Relaxed structures from a DFT study of these cases:
- (2,4-dimethylpentadienyl)(ethylcyclopentadienyl)ruthenium adsorbed on a full inhibitor layer of bis(dimethylamino)dimethylsilane (bound by SiMe2(NMe2)2 → SiC6H17N2* + ½ H2; 1.9 per nm²) on bare Ru(0001)
- the reaction Ru(EtCp)(dmpd) → C14H19Ru* + H* (by C-H scission; Ru(EtCp)(dmpd) = (2,4-dimethylpentadienyl)(ethylcyclopentadienyl)ruthenium) at a full inhibitor layer of bis(dimethylamino)dimethylsilane (bound by SiMe2(NMe2)2 → SiC6H17N2* + ½ H2; 1.9 per nm²) on bare Ru(0001)
- (2,4-dimethylpentadienyl)(ethylcyclopentadienyl)ruthenium adsorbed on a full inhibitor layer of bis(dimethylamino)dimethylsilane (bound by SiMe2(NMe2)2 → SiC6H17N2* + ½ H2; 1.9 per nm²), less one molecule per cell, on bare Ru(0001)
- the reaction Ru(EtCp)(dmpd) → C14H19Ru* + H* (by C-H scission; Ru(EtCp)(dmpd) = (2,4-dimethylpentadienyl)(ethylcyclopentadienyl)ruthenium) at a full inhibitor layer of bis(dimethylamino)dimethylsilane (bound by SiMe2(NMe2)2 → SiC6H17N2* + ½ H2; 1.9 per nm²), less one molecule per cell, on bare Ru(0001)

They can include metastable forms and reference structures, such as a clean host or a free molecule. Learned potentials proposed many of the starting structures, and made any amorphous part.

A slab (C32H71N6Ru101Si3), relaxed in r2SCAN+rVV10 with the first 50 atoms held:
213
Lattice="13.485 0 0 -6.7425 11.6784 0 0 0 30" pbc="T T F"
Ru 0 1.557 6
Ru 2.697 1.557 6
Ru 5.394 1.557 6
Ru 8.091 1.557 6
Ru 10.788 1.557 6
Ru -1.349 3.893 6
Ru 1.348 3.893 6
Ru 4.045 3.893 6
Ru 6.742 3.893 6
Ru 9.439 3.893 6
Ru -2.697 6.229 6
Ru 0 6.229 6
Ru 2.697 6.229 6
Ru 5.394 6.229 6
Ru 8.091 6.229 6
Ru -4.046 8.564 6
Ru -1.349 8.564 6
Ru 1.348 8.564 6
Ru 4.045 8.564 6
Ru 6.742 8.564 6
Ru -5.394 10.9 6
Ru -2.697 10.9 6
Ru 0 10.9 6
Ru 2.697 10.9 6
Ru 5.394 10.9 6
Ru 1.348 0.779 8.126
Ru 4.045 0.779 8.126
Ru 6.742 0.779 8.126
Ru 9.439 0.779 8.126
Ru 12.136 0.779 8.126
Ru 0 3.114 8.126
Ru 2.697 3.114 8.126
Ru 5.394 3.114 8.126
Ru 8.091 3.114 8.126
Ru 10.788 3.114 8.126
Ru -1.349 5.45 8.126
Ru 1.348 5.45 8.126
Ru 4.045 5.45 8.126
Ru 6.742 5.45 8.126
Ru 9.439 5.45 8.126
Ru -2.697 7.786 8.126
Ru 0 7.786 8.126
Ru 2.697 7.786 8.126
Ru 5.394 7.786 8.126
Ru 8.091 7.786 8.126
Ru -4.046 10.121 8.126
Ru -1.349 10.121 8.126
Ru 1.348 10.121 8.126
Ru 4.045 10.121 8.126
Ru 6.742 10.121 8.126
Ru 2.7 1.553 10.248
Ru 8.091 1.563 10.246
Ru 1.342 3.89 10.248
Ru 4.051 3.886 10.239
Ru 0.007 6.223 10.238
Ru 5.396 6.216 10.24
Ru -2.699 6.252 10.234
Ru -1.36 8.57 10.248
Ru 4.036 8.575 10.24
Ru 6.749 8.567 10.246
Ru -2.699 10.904 10.228
Ru 2.691 10.907 10.233
Ru 5.393 10.898 10.243
Ru 5.412 1.548 10.254
Ru -0.009 1.559 10.264
Ru 10.801 1.562 10.262
Ru -1.345 3.882 10.281
Ru 6.739 3.902 10.263
Ru 9.446 3.895 10.268
Ru 2.691 6.211 10.251
Ru 8.076 6.227 10.271
Ru -4.045 8.563 10.252
Ru 1.341 8.574 10.256
Ru -5.395 10.901 10.257
Ru 0.001 10.914 10.257
Ru 1.383 0.75 12.273
Ru 4.037 0.794 12.279
Ru 9.395 0.776 12.275
Ru 2.728 3.129 12.272
Ru 5.368 3.111 12.286
Ru 8.077 3.123 12.286
Ru 1.341 5.43 12.283
Ru -1.355 5.484 12.295
Ru 4.025 5.497 12.333
Ru 9.451 5.46 12.301
Ru 0.019 7.789 12.296
Ru 2.678 7.768 12.304
Ru 5.364 7.81 12.274
Ru 8.085 7.813 12.285
Ru -4.048 10.119 12.311
Ru -1.364 10.109 12.291
Ru 1.356 10.13 12.317
Ru 4.012 10.116 12.263
Ru 6.758 10.1 12.282
Ru 12.131 0.701 12.371
Ru 6.739 0.794 12.41
Ru 0.038 3.095 12.382
Ru 10.777 3.096 12.376
Ru 6.727 5.466 12.409
Ru -2.691 7.765 12.371
H 0.002 9.365 13.359
C 4.082 6.886 14.003
C -2.613 6.543 14.135
H 4.84 7.761 14.102
H -1.725 5.826 14.212
H 9.98 5.859 14.275
H 3.136 7.356 14.385
C 6.186 0.899 14.53
H 1.48 1.147 14.477
C 10.739 3.058 14.549
H 5.288 0.271 14.611
N 12.019 0.422 14.626
H 9.876 0.532 14.605
H 0.146 6.97 14.584
H -4.076 9.989 14.585
H 3.813 10.568 14.578
H 5.868 1.926 14.735
H 2.304 2.686 14.692
N 0.212 2.86 14.656
N 6.592 5.732 14.702
H 8.297 6.994 14.725
H 4.231 3.492 14.827
H 1.169 4.724 14.825
H -2.316 9.817 14.805
H 6.035 10.146 14.761
H 9.803 2.614 14.903
H 6.804 3.668 14.925
H 10.755 4.078 14.939
H 6.762 7.845 14.867
C 1.427 2.11 15.001
H 8.325 4.559 14.991
H -6.229 11.386 15.025
C 3.941 11.582 14.994
Si 12.15 2.118 15.201
H -0.552 4.754 15.242
C 7.295 6.941 15.165
C 6.222 11.129 15.218
C 0.363 4.171 15.322
C 7.274 4.576 15.294
Si 4.865 5.83 15.301
C -3.261 9.879 15.349
H 0.934 8.277 15.462
C 7.164 0.451 15.565
C 0.344 7.361 15.589
C 4.28 4.118 15.722
H -0.344 10.139 15.675
H 7.811 2.456 15.913
Si -2.519 7.285 15.89
H -3.26 10.804 15.939
H 4.286 8.579 15.968
H 1.5 1.924 16.084
H 0.982 6.629 16.111
C 0.43 10.793 16.065
H 3.828 11.514 16.084
H 3.277 4.185 16.151
N -3.456 8.719 16.173
H 1.371 10.281 16.229
C 7.937 1.44 16.253
H 7.39 6.93 16.256
N -0.877 7.603 16.311
H 6.057 11.041 16.3
H 4.925 3.615 16.444
H 0.616 4.047 16.384
H 7.226 4.595 16.395
H 7.984 9.103 16.55
N 4.788 6.708 16.797
H 9.276 5.712 16.933
C 4.646 8.145 16.901
H 3.866 1.03 17.011
H -2.563 5.099 16.991
C 12.301 1.996 17.076
C -3.171 6.002 17.099
C -4.567 8.882 17.085
H 5.597 8.637 17.161
H -0.24 1.555 17.403
C 8.61 1.307 17.509
H 11.495 1.383 17.488
H -1.262 2.981 17.543
H 2.387 10.842 17.647
Ru 6.68 0.438 17.716
C -0.614 7.963 17.693
H 8.763 7.987 17.685
H 3.921 8.402 17.686
H 9.892 3.019 17.792
H -0.012 8.878 17.757
H -4.389 9.723 17.77
C 4.488 0.825 17.87
H 5.283 5.055 18
H -2.306 10.272 18.036
H 8.191 3.342 18.112
C 5.205 6.139 18.063
H -3.077 6.328 18.138
C 8.752 0.039 18.159
C 8.978 2.591 18.212
H -0.079 7.157 18.219
H -1.547 8.15 18.228
H 6.185 6.529 18.387
C -1.962 11.22 18.423
H 5.159 2.868 18.5
C 5.195 1.798 18.638
H 4.484 6.379 18.854
H 9.063 0.091 19.201
H 9.153 2.412 19.274
C -1.079 11.382 19.531
C 5.919 1.113 19.656
H -0.502 9.38 19.968
H 6.542 1.569 20.413
C -0.622 10.331 20.49
H 0.366 10.601 20.874
H -2.589 9.87 21.288
C -1.603 10.163 21.653
H -1.718 11.099 22.202
H -1.257 9.399 22.352

A slab (C18H51N6Ru100Si3), relaxed in r2SCAN+rVV10 with the first 50 atoms held:
178
Lattice="13.485 0 0 -6.7425 11.6784 0 0 0 25" pbc="T T F"
Ru 0 1.557 6
Ru 2.697 1.557 6
Ru 5.394 1.557 6
Ru 8.091 1.557 6
Ru 10.788 1.557 6
Ru -1.349 3.893 6
Ru 1.348 3.893 6
Ru 4.045 3.893 6
Ru 6.742 3.893 6
Ru 9.439 3.893 6
Ru -2.697 6.229 6
Ru 0 6.229 6
Ru 2.697 6.229 6
Ru 5.394 6.229 6
Ru 8.091 6.229 6
Ru -4.046 8.564 6
Ru -1.349 8.564 6
Ru 1.348 8.564 6
Ru 4.045 8.564 6
Ru 6.742 8.564 6
Ru -5.394 10.9 6
Ru -2.697 10.9 6
Ru 0 10.9 6
Ru 2.697 10.9 6
Ru 5.394 10.9 6
Ru 1.348 0.779 8.126
Ru 4.045 0.779 8.126
Ru 6.742 0.779 8.126
Ru 9.439 0.779 8.126
Ru 12.136 0.779 8.126
Ru 0 3.114 8.126
Ru 2.697 3.114 8.126
Ru 5.394 3.114 8.126
Ru 8.091 3.114 8.126
Ru 10.788 3.114 8.126
Ru -1.349 5.45 8.126
Ru 1.348 5.45 8.126
Ru 4.045 5.45 8.126
Ru 6.742 5.45 8.126
Ru 9.439 5.45 8.126
Ru -2.697 7.786 8.126
Ru 0 7.786 8.126
Ru 2.697 7.786 8.126
Ru 5.394 7.786 8.126
Ru 8.091 7.786 8.126
Ru -4.046 10.121 8.126
Ru -1.349 10.121 8.126
Ru 1.348 10.121 8.126
Ru 4.045 10.121 8.126
Ru 6.742 10.121 8.126
Ru 2.697 1.553 10.239
Ru 5.394 1.557 10.249
Ru 1.344 3.889 10.25
Ru 4.049 3.884 10.228
Ru 0.007 6.227 10.249
Ru 5.398 6.213 10.245
Ru -2.698 6.255 10.234
Ru -1.352 8.571 10.244
Ru 4.039 8.573 10.246
Ru 6.749 8.568 10.25
Ru -2.692 10.901 10.238
Ru -0.003 10.901 10.247
Ru 2.689 10.902 10.244
Ru 5.393 10.899 10.246
Ru -0.011 1.56 10.268
Ru 8.091 1.566 10.256
Ru 10.801 1.562 10.26
Ru -1.345 3.884 10.283
Ru 6.736 3.901 10.267
Ru 9.445 3.895 10.266
Ru 2.694 6.21 10.253
Ru 8.077 6.228 10.273
Ru -4.045 8.569 10.252
Ru 1.348 8.571 10.252
Ru -5.396 10.906 10.258
Ru 1.383 0.756 12.276
Ru 4.063 0.789 12.289
Ru 6.741 0.777 12.304
Ru 9.395 0.774 12.281
Ru 2.732 3.123 12.274
Ru 5.382 3.082 12.294
Ru 8.069 3.104 12.294
Ru 1.347 5.425 12.284
Ru -1.352 5.488 12.297
Ru 4.031 5.487 12.333
Ru 9.461 5.472 12.299
Ru 0.029 7.809 12.292
Ru 2.682 7.769 12.305
Ru 5.376 7.8 12.286
Ru 8.086 7.82 12.29
Ru -4.045 10.127 12.309
Ru -1.341 10.135 12.292
Ru 1.337 10.143 12.295
Ru 4.017 10.114 12.268
Ru 6.76 10.104 12.288
Ru 12.127 0.706 12.387
Ru 0.036 3.101 12.385
Ru 10.77 3.108 12.377
Ru 6.741 5.444 12.414
Ru -2.683 7.794 12.363
C 4.137 6.812 14.027
C -2.578 6.599 14.124
H 4.901 7.68 14.127
H -1.689 5.89 14.225
H 10.023 5.924 14.304
H 3.199 7.281 14.418
H 1.405 1.155 14.491
C 10.713 3.128 14.546
H 0.106 7.078 14.462
H 9.816 0.631 14.62
H -3.983 10.338 14.596
N 11.958 0.48 14.671
H 2.281 2.666 14.701
N 0.193 2.904 14.672
N 6.641 5.581 14.731
H 3.72 10.66 14.657
H 1.186 4.758 14.832
H 8.351 6.833 14.788
H 9.773 2.699 14.909
H 4.385 3.321 14.862
H 10.746 4.15 14.929
H 6.825 7.695 14.897
H -2.24 10.118 14.888
H 5.921 10.188 14.85
C 10.606 0.001 15.044
C 1.387 2.12 15.015
H 6.883 3.486 14.969
H 8.38 4.424 15
H 0.877 8.602 14.96
H -6.308 11.397 15.063
Si 12.115 2.186 15.208
C 7.345 6.787 15.211
C 0.372 4.217 15.333
C 7.335 4.416 15.318
H -0.533 4.814 15.255
Si 4.913 5.711 15.306
C 0.334 7.719 15.329
C 6.138 11.175 15.279
C -3.215 10.129 15.382
C 4.312 4.002 15.714
Si -2.464 7.518 15.794
H 3.266 4.066 16.019
H 1.037 7.14 15.957
N -0.858 8.094 16.032
H 4.335 8.46 15.991
H 1.458 1.931 16.098
N -3.468 8.895 16.072
H -3.239 10.988 16.07
H 3.741 11.648 16.137
H 7.418 6.779 16.304
H 0.628 4.092 16.394
H 7.308 4.45 16.419
H 7.949 9.196 16.394
H 5.99 11.123 16.367
H 4.872 3.562 16.543
N 4.827 6.58 16.811
H -0.099 9.907 16.791
C 4.707 8.021 16.916
C -4.61 8.988 16.95
H -2.243 5.415 17.043
H 9.542 5.863 17.013
C 12.204 2.133 17.091
C -2.93 6.263 17.114
C -0.562 8.975 17.145
H 5.67 8.5 17.157
H -0.383 1.649 17.485
H 11.34 1.6 17.497
H -1.319 3.144 17.503
H 8.733 8.068 17.514
H 4.003 8.286 17.715
H -1.474 9.236 17.683
H -4.474 9.809 17.67
H 0.136 8.501 17.851
H 5.317 4.931 18.029
C 5.247 6.016 18.079
H -2.826 6.682 18.119
H 6.23 6.403 18.395
H 4.532 6.27 18.872

A slab (C32H71N6Ru101Si3), relaxed in r2SCAN+rVV10 with the first 50 atoms held:
213
Lattice="13.485 0 0 -6.7425 11.6784 0 0 0 30" pbc="T T F"
Ru 0 1.557 6
Ru 2.697 1.557 6
Ru 5.394 1.557 6
Ru 8.091 1.557 6
Ru 10.788 1.557 6
Ru -1.349 3.893 6
Ru 1.348 3.893 6
Ru 4.045 3.893 6
Ru 6.742 3.893 6
Ru 9.439 3.893 6
Ru -2.697 6.229 6
Ru 0 6.229 6
Ru 2.697 6.229 6
Ru 5.394 6.229 6
Ru 8.091 6.229 6
Ru -4.046 8.564 6
Ru -1.349 8.564 6
Ru 1.348 8.564 6
Ru 4.045 8.564 6
Ru 6.742 8.564 6
Ru -5.394 10.9 6
Ru -2.697 10.9 6
Ru 0 10.9 6
Ru 2.697 10.9 6
Ru 5.394 10.9 6
Ru 1.348 0.779 8.126
Ru 4.045 0.779 8.126
Ru 6.742 0.779 8.126
Ru 9.439 0.779 8.126
Ru 12.136 0.779 8.126
Ru 0 3.114 8.126
Ru 2.697 3.114 8.126
Ru 5.394 3.114 8.126
Ru 8.091 3.114 8.126
Ru 10.788 3.114 8.126
Ru -1.349 5.45 8.126
Ru 1.348 5.45 8.126
Ru 4.045 5.45 8.126
Ru 6.742 5.45 8.126
Ru 9.439 5.45 8.126
Ru -2.697 7.786 8.126
Ru 0 7.786 8.126
Ru 2.697 7.786 8.126
Ru 5.394 7.786 8.126
Ru 8.091 7.786 8.126
Ru -4.046 10.121 8.126
Ru -1.349 10.121 8.126
Ru 1.348 10.121 8.126
Ru 4.045 10.121 8.126
Ru 6.742 10.121 8.126
Ru 10.805 1.548 10.222
Ru -0.01 1.552 10.235
Ru 1.353 3.895 10.249
Ru 2.701 6.226 10.248
Ru -5.394 10.898 10.241
Ru 5.396 10.904 10.233
Ru 2.698 1.559 10.258
Ru 5.392 1.562 10.253
Ru 8.09 1.56 10.26
Ru -1.351 3.898 10.253
Ru 4.057 3.894 10.257
Ru 6.735 3.899 10.268
Ru 9.438 3.893 10.25
Ru -2.698 6.231 10.253
Ru -0.001 6.237 10.267
Ru 5.398 6.218 10.258
Ru 8.088 6.226 10.251
Ru -4.048 8.569 10.256
Ru -1.347 8.561 10.26
Ru 1.332 8.566 10.265
Ru 4.042 8.563 10.252
Ru 6.741 8.568 10.251
Ru -2.696 10.896 10.253
Ru -0.013 10.888 10.251
Ru 2.694 10.903 10.256
Ru 1.345 0.779 12.293
Ru 4.02 0.765 12.278
Ru 6.766 0.768 12.28
Ru 9.441 0.783 12.334
Ru 0.032 3.141 12.276
Ru 2.663 3.108 12.282
Ru 8.094 3.115 12.279
Ru 10.797 3.118 12.333
Ru -1.359 5.427 12.292
Ru 1.339 5.425 12.284
Ru 9.466 5.459 12.288
Ru -2.728 7.779 12.299
Ru 2.698 7.812 12.285
Ru 5.389 7.832 12.277
Ru 8.103 7.819 12.282
Ru -4.078 10.135 12.295
Ru 1.376 10.15 12.288
Ru 4.05 10.086 12.293
Ru 6.743 10.125 12.296
Ru 12.108 0.779 12.351
Ru 5.401 3.088 12.392
Ru 4.019 5.474 12.356
Ru 6.781 5.474 12.382
Ru -0.006 7.765 12.396
Ru -1.349 10.13 12.36
C 10.981 1.481 14.027
H 9.867 1.157 14.167
H 10.909 2.628 14.191
H 0.303 1.039 14.261
C 3.918 5.631 14.51
H -3.093 7.507 14.536
C -1.09 10.398 14.483
N 6.856 5.611 14.648
H 2.155 7.53 14.59
N 5.323 3.041 14.665
H 3.188 3.051 14.707
H 5.885 7.518 14.732
H 7.655 7.57 14.714
N 0.051 7.686 14.687
H -0.124 10.894 14.652
H 3.934 1.446 14.757
H 0.622 5.645 14.817
H 8.951 5.696 14.814
H -1.125 5.926 14.844
H 3.952 6.676 14.834
H 7.356 2.448 14.894
H 8.304 4.063 14.889
H 2.984 5.214 14.901
H 1.558 9.167 14.924
H 6.457 10.672 14.927
H -1.872 11.06 14.877
H 6.175 1.154 14.991
C 4.027 2.478 15.12
C 6.786 7.021 15.104
C 1.394 8.108 15.131
H 0.143 2.513 15.224
Si 5.359 4.762 15.191
C 8.121 5.089 15.201
C -0.162 6.315 15.193
C 0.432 1.462 15.278
C 6.368 2.19 15.271
H 3.96 10.349 15.285
Si -1.158 8.838 15.434
H 1.483 1.39 15.546
C -2.82 8.005 15.482
H -3.584 8.767 15.665
Si 11.308 0.971 15.835
H 2.579 11.22 15.918
H -1.575 3.678 16.018
C 6.674 10.946 15.974
H -5.747 10.79 16.148
C 3.647 11.046 16.072
N -0.402 0.698 16.221
H 3.951 2.469 16.216
H 6.809 7.08 16.202
H 1.531 7.92 16.205
H 8.126 5.156 16.298
H -0.133 6.289 16.293
H -2.9 7.24 16.259
H 6.351 2.26 16.367
H 10.312 4.289 16.442
H 6.106 10.297 16.632
C 11.094 3.577 16.736
H 0.364 10.879 16.713
N 10.581 2.223 16.76
H 1.565 2.938 16.834
H 2.402 0.432 16.872
H 3.784 10.558 17.038
C 5.417 4.736 17.072
N -0.695 9.105 17.091
H 8.647 2.791 17.346
H 4.944 0.553 17.547
H 0.136 3.835 17.526
H 4.563 4.179 17.467
H 6.321 4.297 17.502
H 5.33 5.755 17.457
C 0.268 10.114 17.484
H 9.022 1.084 17.599
C 9.442 2.09 17.638
C 0.903 3.08 17.679
H -2.007 3.873 17.723
H 1.267 9.688 17.67
H -1.658 7.413 17.9
C 2.18 0.499 17.952
C -0.918 8.165 18.172
H -4.458 11.14 18.306
H -0.051 10.609 18.408
Ru 0.252 1.191 18.469
H 0.006 7.639 18.459
H 10.873 0.328 18.611
C 4.652 0.842 18.563
C 3.246 1.348 18.581
H 9.702 2.31 18.684
H 6.057 10.092 18.699
H 5.372 1.571 18.944
C 1.474 2.979 18.973
C 2.874 2.518 19.11
H -1.284 8.687 19.066
C 11.774 0.369 19.195
C 6.056 11.033 19.226
H -2.009 11.606 19.162
H 3.589 3.176 19.607
H 1.489 4.979 19.687
H -0.065 4.175 19.903
C 1.015 4.028 19.96
C 12.102 1.382 20.115
C -6.465 11.454 20.171
H 11.498 2.241 20.364
H -5.57 10.919 20.456
C -0.13 1.02 20.725
H 1.292 3.826 20.992
H 1.477 2.035 21.721
C 0.503 1.601 21.957
H -0.638 3.455 22.089
H 0.719 0.761 22.624
C -0.382 2.592 22.703
H 12.171 2.117 23.013
H 0.123 2.959 23.599

A slab (C26H54N4Ru101Si2), relaxed in r2SCAN+rVV10 with the first 50 atoms held:
187
Lattice="13.485 0 0 -6.7425 11.6784 0 0 0 27.5" pbc="T T F"
Ru 0 1.557 6
Ru 2.697 1.557 6
Ru 5.394 1.557 6
Ru 8.091 1.557 6
Ru 10.788 1.557 6
Ru -1.349 3.893 6
Ru 1.348 3.893 6
Ru 4.045 3.893 6
Ru 6.742 3.893 6
Ru 9.439 3.893 6
Ru -2.697 6.229 6
Ru 0 6.229 6
Ru 2.697 6.229 6
Ru 5.394 6.229 6
Ru 8.091 6.229 6
Ru -4.046 8.564 6
Ru -1.349 8.564 6
Ru 1.348 8.564 6
Ru 4.045 8.564 6
Ru 6.742 8.564 6
Ru -5.394 10.9 6
Ru -2.697 10.9 6
Ru 0 10.9 6
Ru 2.697 10.9 6
Ru 5.394 10.9 6
Ru 1.348 0.779 8.126
Ru 4.045 0.779 8.126
Ru 6.742 0.779 8.126
Ru 9.439 0.779 8.126
Ru 12.136 0.779 8.126
Ru 0 3.114 8.126
Ru 2.697 3.114 8.126
Ru 5.394 3.114 8.126
Ru 8.091 3.114 8.126
Ru 10.788 3.114 8.126
Ru -1.349 5.45 8.126
Ru 1.348 5.45 8.126
Ru 4.045 5.45 8.126
Ru 6.742 5.45 8.126
Ru 9.439 5.45 8.126
Ru -2.697 7.786 8.126
Ru 0 7.786 8.126
Ru 2.697 7.786 8.126
Ru 5.394 7.786 8.126
Ru 8.091 7.786 8.126
Ru -4.046 10.121 8.126
Ru -1.349 10.121 8.126
Ru 1.348 10.121 8.126
Ru 4.045 10.121 8.126
Ru 6.742 10.121 8.126
Ru 2.691 1.557 10.246
Ru 5.394 1.561 10.249
Ru 8.087 1.557 10.235
Ru 9.445 3.892 10.249
Ru -1.349 8.569 10.249
Ru 6.747 8.567 10.247
Ru -5.393 10.904 10.239
Ru 2.694 10.899 10.246
Ru 5.394 10.904 10.244
Ru -0.011 1.561 10.27
Ru 10.802 1.56 10.252
Ru -1.342 3.886 10.257
Ru 1.345 3.888 10.256
Ru 4.056 3.89 10.26
Ru 6.731 3.9 10.273
Ru -2.696 6.229 10.261
Ru -0.004 6.232 10.26
Ru 2.701 6.224 10.253
Ru 5.398 6.22 10.251
Ru 8.089 6.228 10.254
Ru -4.044 8.564 10.254
Ru 1.347 8.562 10.255
Ru 4.04 8.565 10.254
Ru -2.69 10.9 10.255
Ru -0.007 10.895 10.253
Ru 6.757 0.745 12.284
Ru 1.39 0.77 12.284
Ru 4.033 0.756 12.29
Ru 9.402 0.761 12.264
Ru 2.684 3.091 12.275
Ru 8.102 3.111 12.267
Ru 10.742 3.116 12.349
Ru -1.362 5.465 12.29
Ru 1.35 5.47 12.275
Ru 4.015 5.461 12.35
Ru 9.443 5.469 12.286
Ru -2.711 7.788 12.322
Ru 0.012 7.783 12.325
Ru 2.68 7.801 12.294
Ru 5.382 7.824 12.274
Ru 8.123 7.82 12.281
Ru -4.062 10.137 12.295
Ru -1.353 10.138 12.312
Ru 1.362 10.132 12.298
Ru 4.031 10.087 12.284
Ru 6.758 10.098 12.28
Ru 12.13 0.731 12.374
Ru 0.019 3.125 12.404
Ru 5.401 3.084 12.38
Ru 6.767 5.487 12.381
C 10.444 3.042 14.485
C 3.828 5.516 14.502
H -0.501 7.419 14.547
H 5.577 7.541 14.543
N 12.091 0.572 14.644
H -1.299 5.059 14.585
H 7.598 2.718 14.662
N 5.503 3.025 14.659
N -0.137 3.268 14.719
N 6.738 5.74 14.662
H -2.308 7.413 14.652
H 7.336 7.767 14.695
H 4.152 10.508 14.716
H 0.698 0.229 14.757
H 9.98 0.342 14.804
H 4.382 1.247 14.784
H 6.633 1.263 14.82
H 9.563 2.467 14.787
H 2.924 5.005 14.838
H 0.451 5.288 14.794
H 8.823 5.947 14.805
H 1.605 10.519 14.831
H 6.441 10.462 14.798
H 3.431 2.723 14.853
H 10.324 4.05 14.89
H 3.733 6.55 14.856
C 6.487 7.153 15.023
H -4.182 10.64 14.992
H 1.464 1.932 15.085
C 6.701 2.314 15.129
C -0.403 4.675 15.094
C 4.154 11.526 15.133
C 4.355 2.267 15.19
Si 11.931 2.278 15.182
H 1.839 3.644 15.244
H 8.235 4.341 15.236
Si 5.333 4.749 15.176
C 6.511 11.501 15.153
C 8.016 5.398 15.31
C 0.059 7.934 15.337
C 1.085 2.886 15.442
H 1.033 7.492 15.53
C -2.737 7.991 15.477
C -0.024 9.344 15.51
C -1.284 10.018 15.496
C -2.569 9.401 15.596
H -1.254 11.08 15.72
H -3.717 7.628 15.775
C 1.202 10.154 15.791
C -3.738 10.278 15.933
H 6.376 7.269 16.113
H 6.799 2.358 16.225
H -0.551 4.793 16.177
H 4.161 11.451 16.231
H 4.377 2.216 16.289
H 1.977 9.54 16.254
H 6.538 11.492 16.252
H 8.001 5.689 16.368
H 0.995 11.021 16.424
H 0.921 2.849 16.528
H -4.508 9.712 16.463
H -3.452 11.147 16.532
Ru -1.26 8.416 17.002
C 11.923 2.207 17.071
C 5.397 4.713 17.064
H -2.937 5.267 17.107
H 10.921 1.951 17.422
H 12.622 1.488 17.506
H -1.325 3.186 17.493
H 4.507 4.223 17.465
H 6.272 4.207 17.481
H 5.392 5.733 17.456
H 9.216 4.674 18.111
C 10.164 5.214 18.129
H 9.232 7.163 18.161
H -0.61 5.9 18.378
C -0.893 6.924 18.566
H -2.622 4.625 18.725
C -3.49 6.607 18.716
C -2.225 7.409 18.745
C 0.01 8.03 18.728
H 1.087 7.981 18.67
C -2.141 8.807 19.014
C -0.768 9.192 19.01
H -2.986 9.46 19.184
H -0.387 10.185 19.195
H 9.618 6.525 19.743
